Relaxed surfaces of ThFe4Sb12 (Im-3)

Miller indices refer to the conventional cell with roughly a = 9.1 Å. A slab's termination, or an adsorbate's site, needn't be the most stable one. Unless it was free, the lattice is the bulk crystal's, which may come from another functional.

A (100) slab (12 Fe, 36 Sb and 3 Th atoms), relaxed in r2SCAN with the first 17 atoms held:
51
Lattice="9.1049 0 0 0 9.1049 0 0 0 27.8006" pbc="T T F"
Sb 1.477 0 12.388
Sb 7.628 0 12.388
Sb 4.552 1.502 12.362
Sb 4.552 7.603 12.362
Fe 2.276 2.276 13.162
Fe 6.829 2.276 13.162
Fe 2.276 6.829 13.162
Fe 6.829 6.829 13.162
Sb 3.076 4.552 13.936
Sb 6.029 4.552 13.936
Sb 0 3.05 13.961
Sb 0 6.054 13.961
Th 0 0 15.438
Sb 3.05 1.477 15.438
Sb 6.054 1.477 15.438
Sb 3.05 7.628 15.438
Sb 6.054 7.628 15.438
Sb 0 3.052 7.907
Sb 3.128 4.552 7.921
Sb 5.977 4.552 7.921
Sb 0 6.053 7.907
Fe 2.244 2.361 8.714
Fe 6.861 2.361 8.714
Fe 2.244 6.744 8.714
Fe 6.861 6.744 8.714
Sb 1.453 0 9.287
Sb 7.652 0 9.287
Sb 4.552 1.504 9.274
Sb 4.552 7.601 9.274
Sb 1.492 3.079 10.921
Sb 7.613 3.079 10.921
Th 4.552 4.552 10.901
Sb 1.492 6.026 10.921
Sb 7.613 6.026 10.921
Sb 3.011 4.552 16.877
Sb 6.094 4.552 16.877
Sb 0 3.059 17.013
Sb 0 6.045 17.013
Fe 2.285 2.276 17.771
Fe 6.82 2.276 17.771
Fe 2.285 6.829 17.771
Fe 6.82 6.829 17.771
Sb 1.397 0 18.409
Sb 7.708 0 18.409
Sb 4.552 1.441 18.519
Sb 4.552 7.664 18.519
Th 4.552 4.552 19.555
Sb 1.529 3.06 20.106
Sb 7.576 3.06 20.106
Sb 1.529 6.045 20.106
Sb 7.576 6.045 20.106

A (301) slab (16 Fe, 48 Sb and 4 Th atoms), relaxed in r2SCAN with the first 23 atoms held:
68
Lattice="9.1049 0 0 4.5524 14.3961 0 0 0 27.2142" pbc="T T F"
Fe 2.276 0 11.693
Fe 6.829 0 11.693
Sb 4.552 5.306 12.619
Sb 9.105 0.482 12.696
Sb 7.603 10.116 12.665
Sb 10.607 10.116 12.665
Sb 3.076 1.915 13.147
Sb 6.029 1.915 13.147
Fe 2.276 4.319 13.132
Fe 6.829 4.319 13.132
Sb 7.628 6.723 13.117
Sb 10.582 6.723 13.117
Th 4.552 11.517 13.132
Sb 9.105 3.331 13.646
Sb 4.552 8.156 13.568
Sb 7.603 12.918 13.599
Sb 10.607 12.918 13.599
Fe 6.829 8.638 14.572
Fe 11.381 8.638 14.572
Sb 3.05 4.357 15.544
Sb 6.054 4.357 15.544
Sb 4.552 13.944 15.498
Sb 9.105 9.119 15.575
Sb 9.105 5.721 7.979
Fe 2.181 5.721 8.974
Fe 6.923 5.721 8.974
Sb 1.548 1.398 9.647
Sb 7.557 1.398 9.647
Sb 4.552 6.121 9.637
Sb 9.105 11.03 9.778
Sb 7.641 7.729 10.224
Sb 10.569 7.729 10.224
Sb 5.962 12.452 10.29
Sb 12.247 12.452 10.29
Fe 6.851 10.132 10.359
Fe 11.359 10.132 10.359
Th 4.552 2.885 10.543
Sb 4.552 9.155 10.629
Sb 1.49 4.187 10.723
Sb 7.615 4.187 10.723
Sb 9.105 13.825 10.735
Sb 3.007 0.984 15.934
Sb 6.098 0.984 15.934
Th 9.105 5.69 15.889
Fe 6.832 12.969 16.019
Fe 11.378 12.969 16.019
Sb 6.048 10.554 16.056
Sb 12.161 10.554 16.056
Sb 3.07 7.168 16.438
Sb 6.035 7.168 16.438
Sb 9.105 2.357 16.527
Sb 9.105 11.909 16.738
Fe 2.28 2.869 17.468
Fe 6.825 2.869 17.468
Sb 9.105 7.933 18.377
Sb 6.066 12.985 18.436
Sb 12.144 12.985 18.436
Th 4.552 0.197 18.493
Sb 4.552 3.408 18.549
Sb 7.683 4.815 18.833
Sb 10.527 4.815 18.833
Fe 2.303 7.148 18.762
Fe 6.802 7.148 18.762
Sb 3.111 9.53 18.825
Sb 5.994 9.53 18.825
Sb 4.552 6.239 19.332
Sb 1.526 1.448 19.476
Sb 7.579 1.448 19.476

A (310) slab (16 Fe, 48 Sb and 4 Th atoms), relaxed in r2SCAN with the first 29 atoms held:
68
Lattice="9.1049 0 0 -4.5524 14.3961 0 0 0 27.6186" pbc="T T F"
Sb -1.477 11.532 11.654
Sb 1.477 11.532 11.654
Fe 2.276 5.758 12.129
Fe 6.829 5.758 12.129
Sb 3.05 8.171 12.09
Sb 6.054 8.171 12.09
Sb 1.502 3.346 12.167
Sb 7.603 3.346 12.167
Sb -1.477 14.381 12.604
Sb 1.477 14.381 12.604
Sb 0 6.272 13.116
Sb 4.552 11.081 13.087
Th 4.552 2.879 13.568
Fe -2.276 10.077 13.568
Fe 2.276 10.077 13.568
Sb 4.552 13.882 14.021
Sb 0 9.074 14.05
Sb 3.076 5.773 14.533
Sb 6.029 5.773 14.533
Fe 2.276 0 15.008
Fe 6.829 0 15.008
Sb 1.502 2.412 14.969
Sb 7.603 2.412 14.969
Sb -1.502 11.984 15.047
Sb 1.502 11.984 15.047
Sb 3.076 8.623 15.483
Sb 6.029 8.623 15.483
Sb 4.552 0.514 15.995
Sb 0 5.322 15.966
Sb 0 11.019 8.283
Th 0 0.273 8.398
Sb 1.527 2.977 8.703
Sb 7.577 2.977 8.703
Sb -1.49 13.897 9.072
Sb 1.49 13.897 9.072
Sb 3.028 9.078 9.224
Sb 6.077 9.078 9.224
Fe -2.145 11.436 9.316
Fe 2.145 11.436 9.316
Sb -1.499 5.812 9.696
Sb 1.499 5.812 9.696
Sb 4.552 11.866 10.057
Sb 4.552 2.462 10.3
Fe 2.245 1.434 10.647
Fe 6.859 1.434 10.647
Th 0 8.696 10.902
Sb 4.552 5.136 11.188
Sb 0 0.438 11.343
Fe 2.333 4.29 16.466
Fe 6.772 4.29 16.466
Th 4.552 11.59 16.467
Sb 4.552 3.271 16.798
Sb 0 8.029 17.036
Sb 1.481 0.104 17.395
Sb 7.624 0.104 17.395
Sb 3.045 6.269 17.847
Sb 6.06 6.269 17.847
Fe -2.363 8.624 17.806
Fe 2.363 8.624 17.806
Sb -1.506 10.978 17.921
Sb 1.506 10.978 17.921
Sb 1.449 2.89 18.419
Sb 7.656 2.89 18.419
Sb 4.552 9.26 18.866
Sb 0 13.721 18.971
Fe -2.318 12.958 19.121
Fe 2.318 12.958 19.121
Sb 4.552 12.015 19.755
